Relaxed point defects in FeAsS (P21/c)

Each is one defect in a periodic cell, named by the atoms that it adds and removes. Nearby atoms may have rearranged, and its site needn't be the most stable one. Unless it was free, the lattice is the bulk crystal's, which may come from another functional.

One S vacancy (As24Fe24S23, charge -2), loosely relaxed in r2SCAN:
71
Lattice="1.472 0 10.6169 7.81 -5.6431 -5.3118 7.81 5.6431 -5.3118" pbc="T T T"
S 14.4 -0.736 -9.691
As 12.896 0.736 -8.61
Fe 12.584 -0.099 -6.493
As 11.783 2.045 -6.004
As 9.574 -2.072 -4.65
As 9.556 3.577 -4.609
S 6.575 -0.727 -4.38
S 12.322 -0.721 -4.418
Fe 8.599 0.058 -4.235
Fe 14.354 0.016 -4.071
Fe 5.989 -2.767 -3.755
Fe 11.681 2.862 -3.751
Fe 11.669 -2.788 -3.746
Fe 5.976 2.868 -3.747
S 8.013 -3.543 -3.63
S 8.01 2.108 -3.581
As 10.746 0.713 -3.365
As 5.025 0.742 -3.343
As 8.494 -0.736 -1.984
As 14.193 -0.748 -1.952
As 8.304 5.154 -1.81
S 5.524 -2.091 -1.729
S 11.206 -2.091 -1.727
S 5.478 3.568 -1.736
S 11.197 3.567 -1.735
Fe 7.562 -2.823 -1.635
Fe 7.51 2.789 -1.559
Fe 4.917 -0.053 -1.089
Fe 16.32 -0.057 -1.097
Fe 10.607 -0.048 -1.099
S 6.938 0.746 -0.95
S 12.635 0.739 -0.937
As 9.608 -3.59 -0.703
As 3.952 2.078 -0.688
As 9.645 2.102 -0.706
As 7.446 -2.111 0.658
As 13.145 -2.075 0.674
As 7.452 3.585 0.689
S 4.461 -0.748 0.933
S 10.164 -0.735 0.93
Fe 6.484 0.043 1.071
Fe 0.795 0.066 1.074
Fe 12.18 0.052 1.079
Fe 9.567 -2.775 1.556
Fe 9.566 2.866 1.563
S 5.903 -3.592 1.698
S 11.59 -3.56 1.695
S 5.885 2.079 1.71
S 11.594 2.079 1.714
As 8.623 -4.905 1.917
As 2.888 0.724 1.983
As 8.603 0.739 1.958
As 12.048 -0.75 3.319
As 6.382 -0.743 3.323
S 9.094 -2.092 3.58
S 9.106 3.556 3.587
Fe 5.425 -2.87 3.728
Fe 11.116 -2.876 3.719
Fe 5.425 2.768 3.74
Fe 11.131 2.773 3.74
Fe 2.82 -0.056 4.229
Fe 8.493 -0.046 4.216
S 4.831 0.73 4.356
S 10.517 0.743 4.36
As 7.542 -3.571 4.612
As 7.543 2.084 4.621
As 5.338 -2.093 5.981
S 2.372 -0.743 6.246
Fe 4.391 0.041 6.385
As 4.274 -0.744 8.64
S 2.723 0.729 9.669

One S vacancy (As24Fe24S23, charge +1, atomic moments summing to 1.1 μB), loosely relaxed in r2SCAN:
71
Lattice="1.472 0 10.6169 7.81 -5.6431 -5.3118 7.81 5.6431 -5.3118" pbc="T T T"
S 14.381 -0.744 -9.698
As 12.912 0.756 -8.627
Fe 12.588 -0.088 -6.475
As 11.788 2.071 -5.996
As 9.567 -2.077 -4.644
As 9.565 3.543 -4.632
S 6.568 -0.717 -4.379
S 12.281 -0.723 -4.381
Fe 8.596 0.056 -4.234
Fe 14.318 0.023 -4.075
Fe 5.993 -2.75 -3.749
Fe 11.673 -2.776 -3.748
Fe 5.973 2.877 -3.746
Fe 11.679 2.864 -3.744
S 8.009 -3.534 -3.619
S 7.99 2.086 -3.613
As 5.018 0.746 -3.342
As 10.729 0.728 -3.346
As 8.623 4.832 -2.065
As 8.503 -0.715 -1.982
As 14.165 -0.761 -1.905
S 5.515 -2.06 -1.73
S 11.194 -2.098 -1.724
S 11.229 3.538 -1.713
S 5.479 3.572 -1.742
Fe 7.546 -2.775 -1.646
Fe 7.551 2.835 -1.579
Fe 10.615 -0.052 -1.075
Fe 16.299 -0.055 -1.1
Fe 4.916 -0.037 -1.09
S 12.637 0.742 -0.918
S 6.944 0.754 -0.943
As 9.588 -3.571 -0.704
As 3.951 2.081 -0.689
As 9.666 2.084 -0.679
As 7.443 -2.09 0.652
As 13.129 -2.085 0.682
As 7.445 3.588 0.704
S 4.458 -0.738 0.937
S 10.164 -0.735 0.944
Fe 0.785 0.048 1.096
Fe 6.481 0.056 1.071
Fe 12.193 0.055 1.117
Fe 9.563 -2.767 1.558
Fe 9.562 2.873 1.568
S 5.896 -3.571 1.698
S 11.581 -3.559 1.698
S 5.885 2.086 1.707
S 11.594 2.093 1.717
As 8.637 -4.895 1.919
As 2.913 0.749 1.962
As 8.599 0.738 1.964
As 12.003 -0.761 3.337
As 6.381 -0.741 3.321
S 9.088 -2.087 3.586
S 9.094 3.554 3.59
Fe 5.435 -2.874 3.734
Fe 11.104 -2.886 3.728
Fe 5.408 2.764 3.738
Fe 11.124 2.78 3.734
Fe 2.784 -0.068 4.215
Fe 8.488 -0.044 4.22
S 4.826 0.727 4.358
S 10.509 0.748 4.36
As 7.548 -3.556 4.617
As 7.536 2.08 4.616
As 5.339 -2.08 5.99
S 2.364 -0.747 6.253
Fe 4.375 0.047 6.381
As 4.272 -0.733 8.639
S 2.709 0.724 9.66

One S vacancy (As24Fe24S23, charge -1, atomic moments summing to 1.1 μB), relaxed in r2SCAN:
71
Lattice="1.472 0 10.6169 7.81 -5.6431 -5.3118 7.81 5.6431 -5.3118" pbc="T T T"
S 14.394 -0.742 -9.693
As 12.89 0.736 -8.63
Fe 12.654 -0.082 -6.46
As 11.797 2.066 -6
As 9.566 -2.075 -4.647
As 9.554 3.577 -4.61
S 6.574 -0.728 -4.379
S 12.294 -0.734 -4.387
Fe 8.599 0.056 -4.233
Fe 14.329 0.023 -4.133
Fe 5.986 -2.766 -3.753
Fe 11.681 2.87 -3.75
Fe 11.665 -2.79 -3.744
Fe 5.975 2.869 -3.747
S 8.009 -3.543 -3.628
S 8.009 2.104 -3.588
As 10.732 0.731 -3.357
As 5.022 0.74 -3.344
As 8.494 -0.738 -1.982
As 14.182 -0.754 -1.946
As 8.316 5.122 -1.834
S 5.525 -2.081 -1.727
S 11.202 -2.096 -1.723
S 5.495 3.557 -1.728
S 11.198 3.568 -1.731
Fe 7.56 -2.821 -1.633
Fe 7.52 2.78 -1.567
Fe 10.615 -0.05 -1.094
Fe 16.308 -0.057 -1.105
Fe 4.917 -0.048 -1.09
S 6.942 0.743 -0.953
S 12.636 0.742 -0.942
As 9.605 -3.589 -0.703
As 3.951 2.078 -0.687
As 9.651 2.099 -0.703
As 7.445 -2.103 0.655
As 13.142 -2.085 0.674
As 7.456 3.569 0.676
S 4.459 -0.738 0.935
S 10.165 -0.736 0.931
Fe 6.485 0.048 1.07
Fe 12.191 0.049 1.087
Fe 0.784 0.066 1.068
Fe 9.565 -2.773 1.556
Fe 9.568 2.866 1.566
S 5.899 -3.574 1.69
S 11.587 -3.561 1.696
S 5.884 2.08 1.707
S 11.595 2.082 1.714
As 8.63 -4.907 1.929
As 2.882 0.722 1.984
As 8.604 0.737 1.961
As 6.385 -0.74 3.323
As 12.051 -0.749 3.33
S 9.096 -2.09 3.581
S 9.105 3.55 3.591
Fe 5.428 -2.87 3.726
Fe 11.118 -2.877 3.722
Fe 5.421 2.764 3.735
Fe 11.135 2.773 3.739
Fe 2.811 -0.056 4.231
Fe 8.5 -0.049 4.217
S 4.829 0.726 4.357
S 10.525 0.745 4.366
As 7.544 -3.564 4.611
As 7.543 2.079 4.62
As 5.336 -2.089 5.981
S 2.366 -0.746 6.247
Fe 4.384 0.042 6.385
As 4.273 -0.741 8.64
S 2.72 0.728 9.667

One interstitial Fe atom (As24Fe25S24, charge +2, atomic moments summing to 4 μB), loosely relaxed in r2SCAN:
73
Lattice="1.472 0 10.6169 7.81 -5.6431 -5.3118 7.81 5.6431 -5.3118" pbc="T T T"
S 14.373 -0.751 -9.682
As 12.846 0.723 -8.645
Fe 12.715 -0.064 -6.395
S 14.747 0.72 -6.263
As 11.781 2.064 -5.986
As 9.548 -2.099 -4.625
As 9.542 3.557 -4.602
S 12.258 -0.742 -4.364
S 6.586 -0.738 -4.349
Fe 8.6 0.036 -4.21
Fe 14.29 0.033 -4.238
Fe 11.682 2.87 -3.772
Fe 5.992 -2.783 -3.738
Fe 11.662 -2.777 -3.737
Fe 5.957 2.86 -3.74
S 8.007 -3.576 -3.601
S 7.979 2.074 -3.605
As 5.007 0.731 -3.336
As 10.721 0.741 -3.345
As 8.474 -0.761 -1.98
As 14.254 -0.809 -2.027
As 8.474 4.893 -1.978
S 11.259 3.648 -1.841
S 5.506 -2.106 -1.711
S 11.194 -2.098 -1.72
S 5.471 3.548 -1.718
Fe 7.539 -2.886 -1.579
Fe 7.475 2.758 -1.593
Fe 4.887 -0.07 -1.092
Fe 16.309 -0.075 -1.092
Fe 10.593 -0.03 -1.064
S 6.877 0.7 -0.969
S 12.686 0.654 -0.966
As 9.646 -3.572 -0.686
As 9.347 1.953 -0.656
As 3.94 2.065 -0.681
Fe 11.457 2.345 -0.116
As 7.44 -2.097 0.667
As 13.133 -2.111 0.682
As 7.402 3.547 0.677
S 4.44 -0.738 0.918
S 10.15 -0.776 0.957
Fe 0.78 0.036 1.083
Fe 6.466 0.034 1.07
Fe 12.18 0.039 1.104
Fe 9.557 -2.79 1.57
Fe 9.508 2.82 1.586
S 5.905 -3.566 1.679
S 11.58 -3.579 1.711
S 5.87 2.064 1.703
S 11.564 1.961 1.938
As 8.599 -4.922 1.967
As 2.895 0.738 1.96
As 8.573 0.69 1.986
As 6.402 -0.728 3.323
As 12.074 -0.772 3.368
S 9.097 -2.102 3.601
S 9.086 3.53 3.614
Fe 5.498 -2.858 3.68
Fe 11.118 -2.891 3.731
Fe 5.419 2.762 3.732
Fe 11.112 2.76 3.803
Fe 2.799 -0.057 4.215
Fe 8.501 -0.065 4.239
S 4.823 0.735 4.36
S 10.522 0.711 4.408
As 7.565 -3.582 4.621
As 7.533 2.063 4.631
As 5.47 -2.006 5.98
S 2.325 -0.76 6.251
Fe 4.37 0.025 6.385
As 4.248 -0.754 8.652
S 2.711 0.717 9.673

One interstitial Fe atom (As24Fe25S24, charge +4, atomic moments summing to 4 μB), loosely relaxed in r2SCAN:
73
Lattice="1.472 0 10.6169 7.81 -5.6431 -5.3118 7.81 5.6431 -5.3118" pbc="T T T"
S 14.375 -0.736 -9.668
As 12.841 0.73 -8.639
Fe 12.725 -0.056 -6.388
S 14.749 0.733 -6.247
As 11.774 2.064 -6.014
As 9.555 -2.082 -4.628
As 9.527 3.563 -4.638
S 12.256 -0.731 -4.366
S 6.617 -0.713 -4.344
Fe 8.608 0.056 -4.221
Fe 14.28 0.061 -4.219
Fe 11.646 2.869 -3.78
Fe 6.011 -2.77 -3.715
Fe 11.669 -2.762 -3.74
Fe 5.969 2.872 -3.731
S 8.021 -3.563 -3.592
S 7.991 2.084 -3.6
As 5.027 0.749 -3.331
As 10.715 0.729 -3.342
As 8.485 -0.76 -1.98
As 14.182 -0.746 -1.968
As 8.462 4.904 -1.981
S 5.519 -2.091 -1.698
S 11.202 -2.084 -1.722
S 5.495 3.555 -1.711
Fe 7.537 -2.88 -1.571
Fe 7.522 2.759 -1.567
Fe 4.896 -0.057 -1.102
Fe 10.601 -0.052 -1.074
Fe 16.3 -0.05 -1.08
S 6.904 0.711 -0.966
S 12.649 0.725 -0.94
As 9.645 -3.537 -0.693
As 9.468 1.926 -0.664
As 3.951 2.083 -0.689
Fe 11.256 3.257 0.077
As 7.43 -2.088 0.68
As 13.14 -2.094 0.684
As 7.368 3.566 0.689
S 10.153 -0.772 0.946
S 4.435 -0.723 0.891
Fe 0.785 0.05 1.081
Fe 6.46 0.036 1.067
Fe 12.176 0.035 1.099
Fe 9.547 -2.785 1.578
Fe 9.513 2.861 1.595
S 5.87 -3.553 1.699
S 11.589 -3.56 1.722
S 5.869 2.071 1.712
S 11.542 1.948 1.834
As 2.895 0.771 1.925
As 8.513 -4.838 2.03
As 8.566 0.674 1.96
As 6.401 -0.698 3.333
S 3.47 -1.902 3.351
As 12.081 -0.762 3.355
S 9.097 -2.079 3.605
S 9.087 3.56 3.643
Fe 5.415 -2.854 3.747
Fe 11.113 -2.885 3.734
Fe 5.417 2.772 3.738
Fe 11.117 2.753 3.747
Fe 2.808 -0.054 4.199
Fe 8.511 -0.041 4.231
S 10.541 0.718 4.389
S 4.837 0.772 4.362
As 7.563 -3.557 4.641
As 7.535 2.083 4.635
As 5.598 -1.964 5.975
S 2.296 -0.633 6.266
Fe 4.37 0.015 6.372
As 4.253 -0.749 8.657
S 2.71 0.73 9.67

One interstitial Fe atom (As24Fe25S24, charge -2), loosely relaxed in r2SCAN:
73
Lattice="1.472 0 10.6169 7.81 -5.6431 -5.3118 7.81 5.6431 -5.3118" pbc="T T T"
S 14.371 -0.729 -9.687
As 12.818 0.743 -8.648
Fe 12.686 -0.028 -6.395
S 14.611 0.87 -6.173
As 11.74 2.093 -6
As 9.567 3.542 -4.67
As 9.549 -2.094 -4.621
S 6.57 -0.734 -4.361
S 12.229 -0.733 -4.361
Fe 8.597 0.038 -4.227
Fe 14.191 0.073 -4.146
Fe 11.662 -2.775 -3.751
Fe 11.665 2.867 -3.752
Fe 5.963 -2.769 -3.737
Fe 5.976 2.872 -3.738
S 7.993 -3.569 -3.582
S 7.992 2.059 -3.626
As 5.034 0.749 -3.331
As 10.701 0.734 -3.337
As 8.639 4.734 -2.196
As 14.188 -0.753 -1.962
As 8.501 -0.74 -1.972
S 5.49 -2.062 -1.721
S 11.215 -2.081 -1.726
S 11.224 3.548 -1.728
S 5.538 3.571 -1.7
Fe 7.499 -2.839 -1.573
Fe 7.563 2.738 -1.606
Fe 10.619 -0.051 -1.084
Fe 16.298 -0.052 -1.087
Fe 4.925 -0.042 -1.08
S 6.945 0.732 -0.936
S 12.642 0.737 -0.931
As 9.586 -3.651 -0.662
As 3.97 2.089 -0.684
As 9.663 2.068 -0.672
Fe 8.477 5.522 -0.195
As 7.442 -2.075 0.696
As 13.135 -2.086 0.678
As 7.469 3.592 0.67
S 4.454 -0.737 0.93
S 10.158 -0.743 0.941
Fe 0.788 0.046 1.05
Fe 6.479 0.045 1.093
Fe 12.178 0.049 1.085
Fe 9.557 -2.76 1.587
Fe 9.556 2.834 1.592
S 11.592 -3.56 1.716
S 5.862 2.063 1.731
S 11.582 2.079 1.715
S 5.87 -3.549 1.751
As 2.91 0.752 1.947
As 8.592 -4.85 2.013
As 8.599 0.728 1.98
As 12.072 -0.745 3.334
As 6.374 -0.727 3.354
S 9.101 -2.081 3.605
S 9.082 3.545 3.592
Fe 11.126 -2.864 3.743
Fe 5.426 2.772 3.741
Fe 11.118 2.761 3.737
Fe 5.431 -2.868 3.754
Fe 2.851 -0.081 4.087
Fe 8.496 -0.057 4.229
S 4.831 0.718 4.384
S 10.521 0.721 4.361
As 7.539 -3.559 4.639
As 7.533 2.076 4.628
As 5.336 -2.067 6
S 2.378 -0.745 6.311
Fe 4.453 0.064 6.458
As 4.272 -0.736 8.657
S 2.721 0.737 9.668

One interstitial Fe atom (As24Fe25S24, charge +3, atomic moments summing to 3 μB), loosely relaxed in r2SCAN:
73
Lattice="1.472 0 10.6169 7.81 -5.6431 -5.3118 7.81 5.6431 -5.3118" pbc="T T T"
S 14.371 -0.737 -9.67
As 12.832 0.732 -8.64
Fe 12.717 -0.052 -6.388
S 14.746 0.732 -6.25
As 11.767 2.068 -6.014
As 9.555 -2.081 -4.627
As 9.526 3.563 -4.64
S 12.257 -0.732 -4.363
S 6.621 -0.713 -4.338
Fe 8.61 0.056 -4.216
Fe 14.281 0.058 -4.223
Fe 11.653 2.873 -3.783
Fe 6.013 -2.771 -3.714
Fe 11.664 -2.765 -3.737
Fe 5.962 2.87 -3.73
S 8.021 -3.564 -3.591
S 7.992 2.088 -3.599
As 5.026 0.747 -3.33
As 10.716 0.738 -3.337
As 8.486 -0.753 -1.975
As 14.187 -0.745 -1.974
As 8.463 4.902 -1.981
S 5.517 -2.089 -1.7
S 11.201 -2.081 -1.716
S 5.492 3.56 -1.71
Fe 7.536 -2.879 -1.57
Fe 7.509 2.765 -1.574
Fe 4.895 -0.054 -1.101
Fe 16.3 -0.053 -1.08
Fe 10.596 -0.043 -1.072
S 6.906 0.718 -0.963
S 12.648 0.727 -0.944
As 9.645 -3.547 -0.691
As 3.949 2.085 -0.686
As 9.472 1.967 -0.647
Fe 11.316 3.233 0.072
As 7.433 -2.084 0.678
As 13.136 -2.091 0.684
As 7.405 3.564 0.682
S 10.144 -0.762 0.949
S 4.44 -0.72 0.894
Fe 0.782 0.049 1.082
Fe 6.465 0.044 1.069
Fe 12.169 0.038 1.099
Fe 9.549 -2.787 1.575
Fe 9.498 2.848 1.614
S 5.875 -3.553 1.694
S 11.587 -3.564 1.718
S 5.874 2.085 1.706
S 11.492 1.952 1.828
As 2.892 0.766 1.932
As 8.526 -4.856 2.02
As 8.565 0.703 1.983
As 6.403 -0.696 3.327
S 3.468 -1.914 3.363
As 12.076 -0.758 3.353
S 9.097 -2.081 3.602
S 9.075 3.55 3.626
Fe 5.436 -2.851 3.736
Fe 11.114 -2.884 3.734
Fe 5.417 2.774 3.738
Fe 11.112 2.757 3.752
Fe 2.798 -0.06 4.198
Fe 8.507 -0.049 4.238
S 10.535 0.721 4.391
S 4.826 0.771 4.356
As 7.567 -3.563 4.638
As 7.536 2.082 4.64
As 5.616 -1.961 5.964
S 2.295 -0.685 6.267
Fe 4.377 0.008 6.365
As 4.251 -0.755 8.65
S 2.711 0.726 9.67

One interstitial Fe atom (As24Fe25S24, charge +1, atomic moments summing to 3 μB), relaxed in r2SCAN:
73
Lattice="1.472 0 10.6169 7.81 -5.6431 -5.3118 7.81 5.6431 -5.3118" pbc="T T T"
S 14.373 -0.748 -9.68
As 12.841 0.724 -8.641
Fe 12.717 -0.061 -6.391
S 14.746 0.722 -6.263
As 11.776 2.068 -5.98
As 9.546 -2.096 -4.624
As 9.546 3.559 -4.602
S 6.575 -0.741 -4.354
S 12.258 -0.741 -4.364
Fe 8.593 0.039 -4.215
Fe 14.292 0.032 -4.24
Fe 11.677 2.872 -3.757
Fe 5.982 -2.784 -3.737
Fe 11.662 -2.778 -3.741
Fe 5.959 2.86 -3.739
S 8.001 -3.572 -3.6
S 7.98 2.076 -3.604
As 5.006 0.734 -3.336
As 10.713 0.74 -3.343
As 8.471 -0.762 -1.983
As 14.256 -0.809 -2.028
As 8.483 4.896 -1.977
S 11.262 3.646 -1.784
S 5.501 -2.105 -1.71
S 11.199 -2.106 -1.721
S 5.477 3.55 -1.717
Fe 7.534 -2.884 -1.578
Fe 7.483 2.761 -1.591
Fe 4.887 -0.066 -1.09
Fe 10.585 -0.068 -1.082
Fe 16.31 -0.069 -1.09
S 12.679 0.61 -0.961
S 6.88 0.704 -0.97
As 9.644 -3.57 -0.683
As 3.94 2.068 -0.682
As 9.376 1.953 -0.648
Fe 11.499 2.231 -0.155
As 7.437 -2.095 0.668
As 13.133 -2.111 0.681
As 7.409 3.552 0.674
S 4.44 -0.739 0.927
S 10.15 -0.779 0.953
Fe 0.781 0.038 1.083
Fe 6.468 0.037 1.068
Fe 12.188 0.02 1.114
Fe 9.553 -2.786 1.571
Fe 9.508 2.835 1.581
S 5.902 -3.565 1.684
S 11.578 -3.57 1.714
S 5.872 2.066 1.701
S 11.568 1.981 1.905
As 8.604 -4.922 1.965
As 2.894 0.738 1.965
As 8.58 0.698 1.979
As 6.401 -0.728 3.32
As 12.074 -0.764 3.367
S 9.095 -2.099 3.601
S 9.087 3.533 3.611
Fe 5.506 -2.854 3.68
Fe 11.116 -2.885 3.736
Fe 5.427 2.757 3.727
Fe 11.111 2.764 3.797
Fe 8.498 -0.062 4.236
Fe 2.801 -0.037 4.217
S 4.827 0.741 4.362
S 10.52 0.717 4.403
As 7.557 -3.577 4.626
As 7.537 2.066 4.631
As 5.415 -2.008 5.986
S 2.334 -0.754 6.245
Fe 4.368 0.05 6.388
As 4.248 -0.749 8.65
S 2.709 0.723 9.674

One interstitial Fe atom (As24Fe25S24, charge -1, atomic moments summing to 3 μB), loosely relaxed in r2SCAN:
73
Lattice="1.472 0 10.6169 7.81 -5.6431 -5.3118 7.81 5.6431 -5.3118" pbc="T T T"
S 14.366 -0.738 -9.684
As 12.808 0.738 -8.67
Fe 12.649 -0.05 -6.452
S 14.617 0.814 -6.273
As 11.746 2.082 -6.005
As 9.56 3.542 -4.656
As 9.554 -2.088 -4.625
S 6.568 -0.733 -4.364
S 12.255 -0.726 -4.383
Fe 8.594 0.044 -4.236
Fe 14.255 0.077 -4.126
Fe 11.665 2.859 -3.751
Fe 5.965 -2.768 -3.743
Fe 11.664 -2.775 -3.741
Fe 5.974 2.865 -3.748
S 7.997 -3.557 -3.591
S 7.994 2.064 -3.622
As 10.713 0.722 -3.351
As 5.036 0.745 -3.326
As 8.549 4.782 -2.124
As 14.189 -0.754 -1.956
As 8.495 -0.733 -1.983
S 5.495 -2.068 -1.722
S 11.22 -2.076 -1.729
S 11.221 3.541 -1.737
S 5.511 3.564 -1.721
Fe 7.513 -2.833 -1.585
Fe 7.541 2.744 -1.605
Fe 10.612 -0.052 -1.092
Fe 16.308 -0.055 -1.071
Fe 4.92 -0.046 -1.075
S 6.941 0.728 -0.94
S 12.641 0.733 -0.941
As 9.613 -3.56 -0.671
As 3.962 2.088 -0.682
As 9.653 2.07 -0.685
Fe 8.54 -5.641 -0.02
As 7.436 -2.076 0.682
As 13.129 -2.094 0.678
As 7.476 3.556 0.669
S 4.449 -0.743 0.936
S 10.148 -0.736 0.937
Fe 0.787 0.046 1.067
Fe 6.474 0.045 1.089
Fe 12.168 0.038 1.069
Fe 9.551 -2.752 1.599
Fe 9.572 2.827 1.583
S 11.579 -3.57 1.714
S 5.874 -3.55 1.736
S 5.868 2.07 1.724
S 11.592 2.062 1.714
As 2.904 0.746 1.955
As 8.593 0.726 1.976
As 8.553 -4.798 2.112
As 12.05 -0.753 3.319
As 6.379 -0.733 3.347
S 9.098 -2.074 3.618
S 9.094 3.548 3.589
Fe 5.426 -2.87 3.747
Fe 11.118 -2.873 3.741
Fe 5.424 2.769 3.738
Fe 11.126 2.762 3.734
Fe 2.845 -0.087 4.13
Fe 8.496 -0.052 4.228
S 4.838 0.72 4.377
S 10.521 0.726 4.356
As 7.532 -3.553 4.649
As 7.535 2.079 4.62
As 5.342 -2.089 5.998
S 2.454 -0.813 6.273
Fe 4.435 0.044 6.438
As 4.28 -0.743 8.661
S 2.726 0.73 9.68

One interstitial As atom (As25Fe24S24, charge +1, atomic moments summing to 2 μB), loosely relaxed in r2SCAN:
73
Lattice="1.472 0 10.6169 7.81 -5.6431 -5.3118 7.81 5.6431 -5.3118" pbc="T T T"
S 14.357 -0.75 -9.725
As 12.798 0.746 -8.69
Fe 12.719 -0.033 -6.435
S 14.738 0.736 -6.274
As 11.772 2.101 -6.046
As 9.573 -1.896 -4.87
As 9.555 3.555 -4.67
S 6.531 -0.714 -4.421
S 12.273 -0.704 -4.413
Fe 8.578 0.086 -4.283
Fe 14.296 0.054 -4.255
S 7.778 -3.669 -3.767
Fe 5.875 -2.755 -3.848
Fe 11.721 -2.73 -3.808
Fe 5.967 2.881 -3.766
Fe 11.675 2.87 -3.787
S 7.99 2.106 -3.631
As 5.01 0.749 -3.372
As 10.71 0.765 -3.375
As 9.612 -2.931 -2.619
As 8.501 -0.657 -1.99
As 14.217 -0.716 -2.008
As 8.491 4.902 -2.015
S 5.5 -2.077 -1.779
S 11.21 3.544 -1.757
S 11.42 -1.905 -1.658
S 5.504 3.573 -1.745
Fe 7.529 2.786 -1.606
Fe 7.52 -2.863 -1.503
Fe 16.31 -0.051 -1.123
Fe 4.916 -0.035 -1.124
Fe 10.645 0.013 -1.094
S 6.911 0.779 -0.961
S 12.662 0.779 -0.971
As 3.96 2.081 -0.718
As 9.646 2.107 -0.71
As 9.555 -3.814 -0.416
As 7.445 -2.052 0.682
As 13.152 -2.062 0.668
As 7.444 3.57 0.652
S 4.501 -0.783 0.869
S 10.153 -0.714 0.921
Fe 0.759 0.014 1.025
Fe 6.489 0.064 1.048
Fe 12.179 0.074 1.047
Fe 9.552 2.873 1.548
Fe 9.568 -2.748 1.588
S 5.893 -3.553 1.677
S 11.597 -3.545 1.675
S 5.914 2.095 1.68
S 11.575 2.101 1.672
As 2.924 0.651 1.939
As 8.599 0.747 1.937
As 8.589 -4.927 1.974
As 6.371 -0.722 3.299
As 12.085 -0.702 3.278
S 9.08 -2.068 3.568
S 9.096 3.559 3.568
Fe 5.417 -2.857 3.683
Fe 11.128 -2.861 3.677
Fe 5.479 2.79 3.705
Fe 11.121 2.782 3.694
Fe 2.818 -0.109 4.233
Fe 8.493 -0.028 4.187
S 4.832 0.742 4.336
S 10.51 0.771 4.306
As 7.515 -3.554 4.551
As 7.558 2.091 4.603
As 5.285 -2.063 5.932
S 2.356 -0.768 6.259
Fe 4.365 0.057 6.357
As 4.274 -0.731 8.61
S 2.723 0.728 9.63

One interstitial As atom (As25Fe24S24, charge +3), loosely relaxed in r2SCAN:
73
Lattice="1.472 0 10.6169 7.81 -5.6431 -5.3118 7.81 5.6431 -5.3118" pbc="T T T"
S 14.346 -0.772 -9.724
As 12.803 0.725 -8.683
Fe 12.723 -0.042 -6.426
S 14.75 0.716 -6.269
As 11.764 2.088 -6.026
As 9.752 -1.756 -5.054
As 9.558 3.543 -4.67
S 6.572 -0.731 -4.397
S 12.281 -0.72 -4.389
Fe 14.296 0.049 -4.256
Fe 8.587 0.122 -4.277
Fe 5.949 -2.778 -3.768
Fe 11.665 -2.768 -3.757
Fe 5.962 2.865 -3.756
Fe 11.675 2.879 -3.767
S 7.783 -3.775 -3.688
S 7.987 2.114 -3.621
As 5.019 0.726 -3.365
As 10.724 0.765 -3.352
As 9.474 -2.572 -2.855
As 14.209 -0.731 -2.008
As 8.434 -0.572 -1.952
As 8.493 4.887 -1.994
S 5.495 -2.082 -1.739
S 11.215 3.545 -1.74
S 5.492 3.563 -1.735
Fe 7.515 -2.89 -1.573
S 11.403 -1.985 -1.585
Fe 7.518 2.786 -1.591
Fe 4.904 -0.052 -1.103
Fe 16.305 -0.064 -1.118
Fe 10.639 -0.02 -1.085
S 12.66 0.759 -0.971
S 6.869 0.822 -0.917
As 3.945 2.062 -0.72
As 9.651 2.106 -0.707
As 9.701 -3.688 -0.549
As 7.435 -2.066 0.658
As 13.151 -2.078 0.675
As 7.439 3.569 0.665
S 4.473 -0.753 0.906
S 10.144 -0.713 0.928
Fe 0.751 -0.003 1.03
Fe 12.174 0.067 1.04
Fe 6.467 0.063 1.066
Fe 9.545 -2.77 1.548
Fe 9.555 2.876 1.543
S 5.891 -3.556 1.677
S 11.599 -3.565 1.665
S 5.899 2.082 1.705
S 11.584 2.1 1.668
As 2.89 0.644 1.934
As 8.595 0.747 1.943
As 8.596 -4.922 1.957
As 12.099 -0.684 3.249
As 6.384 -0.742 3.308
Fe 11.11 -2.893 3.643
S 9.082 -2.088 3.563
S 9.092 3.555 3.563
Fe 5.428 -2.871 3.702
Fe 5.466 2.767 3.714
Fe 11.122 2.787 3.687
Fe 2.814 -0.074 4.211
Fe 8.5 -0.043 4.199
S 4.857 0.714 4.342
S 10.503 0.791 4.291
As 7.527 -3.569 4.566
As 7.559 2.079 4.61
As 5.318 -2.08 5.949
S 2.353 -0.75 6.242
Fe 4.374 0.045 6.355
As 4.266 -0.735 8.611
S 2.708 0.719 9.622
